Relaxed surfaces of W2Ge (P4/nmm)

Miller indices refer to the conventional cell with roughly a = 3.2 Å, c = 9.1 Å. A slab's termination, or an adsorbate's site, needn't be the most stable one. Unless it was free, the lattice is the bulk crystal's, which may come from another functional.

A (001) slab (2 Ge and 4 W atoms), relaxed in RPBE:
6
Lattice="3.2574 0 0 0 3.2574 0 0 0 22.147" pbc="T T F"
Ge 0.814 0.814 7.313
W 2.443 2.443 8.788
W 0.814 0.814 10.258
W 2.443 2.443 11.889
W 0.814 0.814 13.359
Ge 2.443 2.443 14.834

A (001) slab with H added as an adsorbate (8 Ge, 1 H and 16 W atoms), relaxed in RPBE with the first 12 atoms held:
25
Lattice="6.5148 0 0 0 6.5148 0 0 0 22.147" pbc="T T F"
Ge 0.814 0.814 6.063
Ge 4.072 0.814 6.063
Ge 0.814 4.072 6.063
Ge 4.072 4.072 6.063
W 2.443 2.443 7.538
W 5.7 2.443 7.538
W 2.443 5.7 7.538
W 5.7 5.7 7.538
W 0.814 0.814 9.008
W 4.072 0.814 9.008
W 0.814 4.072 9.008
W 4.072 4.072 9.008
W 2.443 2.443 10.608
W 5.701 5.701 10.637
W 5.7 2.443 10.652
W 2.443 5.7 10.652
W 0.829 0.829 12.119
W 4.057 0.83 12.119
W 0.83 4.057 12.119
W 4.056 4.056 12.119
Ge 5.7 5.7 13.529
Ge 2.444 2.444 13.588
Ge 5.702 2.443 13.638
Ge 2.443 5.702 13.638
H 2.439 2.439 15.147

A (001) slab with H added as an adsorbate (8 Ge, 1 H and 16 W atoms), relaxed in RPBE with the first 12 atoms held:
25
Lattice="6.5148 0 0 0 6.5148 0 0 0 22.147" pbc="T T F"
Ge 0.814 0.814 6.063
Ge 4.072 0.814 6.063
Ge 0.814 4.072 6.063
Ge 4.072 4.072 6.063
W 2.443 2.443 7.538
W 5.7 2.443 7.538
W 2.443 5.7 7.538
W 5.7 5.7 7.538
W 0.814 0.814 9.008
W 4.072 0.814 9.008
W 0.814 4.072 9.008
W 4.072 4.072 9.008
W 2.437 2.437 10.64
W 5.706 2.437 10.64
W 2.437 5.706 10.64
W 5.706 5.706 10.64
W 4.072 0.814 12.14
W 0.814 4.072 12.14
W 4.072 4.072 12.053
W 0.814 0.814 12.195
Ge 2.474 2.474 13.572
Ge 5.67 2.474 13.572
Ge 2.474 5.67 13.572
Ge 5.67 5.67 13.572
H 0.814 0.814 13.955

A (001) slab with Cl added as an adsorbate (1 Cl, 8 Ge and 16 W atoms), relaxed in RPBE with the first 12 atoms held:
25
Lattice="6.5148 0 0 0 6.5148 0 0 0 22.147" pbc="T T F"
Ge 0.814 0.814 6.063
Ge 4.072 0.814 6.063
Ge 0.814 4.072 6.063
Ge 4.072 4.072 6.063
W 2.443 2.443 7.538
W 5.7 2.443 7.538
W 2.443 5.7 7.538
W 5.7 5.7 7.538
W 0.814 0.814 9.008
W 4.072 0.814 9.008
W 0.814 4.072 9.008
W 4.072 4.072 9.008
W 5.7 2.443 10.599
W 2.443 5.7 10.634
W 2.443 2.443 10.654
W 5.7 5.7 10.654
W 0.798 0.831 12.125
W 4.088 0.831 12.125
W 0.798 4.055 12.125
W 4.088 4.055 12.125
Ge 2.443 5.7 13.513
Ge 5.7 2.443 13.586
Ge 2.443 2.443 13.651
Ge 5.7 5.7 13.651
Cl 5.7 2.443 15.84

A (001) slab with Cl added as an adsorbate (1 Cl, 8 Ge and 16 W atoms), relaxed in RPBE with the first 12 atoms held:
25
Lattice="6.5148 0 0 0 6.5148 0 0 0 22.147" pbc="T T F"
Ge 0.814 0.814 6.063
Ge 4.072 0.814 6.063
Ge 0.814 4.072 6.063
Ge 4.072 4.072 6.063
W 2.443 2.443 7.538
W 5.7 2.443 7.538
W 2.443 5.7 7.538
W 5.7 5.7 7.538
W 0.814 0.814 9.008
W 4.072 0.814 9.008
W 0.814 4.072 9.008
W 4.072 4.072 9.008
W 2.452 2.443 10.613
W 5.692 2.443 10.613
W 2.464 5.701 10.643
W 5.679 5.701 10.643
W 0.814 0.823 12.105
W 0.814 4.063 12.105
W 4.072 0.851 12.156
W 4.072 4.035 12.156
Ge 2.361 2.442 13.586
Ge 5.783 2.442 13.586
Ge 2.431 5.7 13.568
Ge 5.712 5.7 13.568
Cl 0.814 2.442 15.792
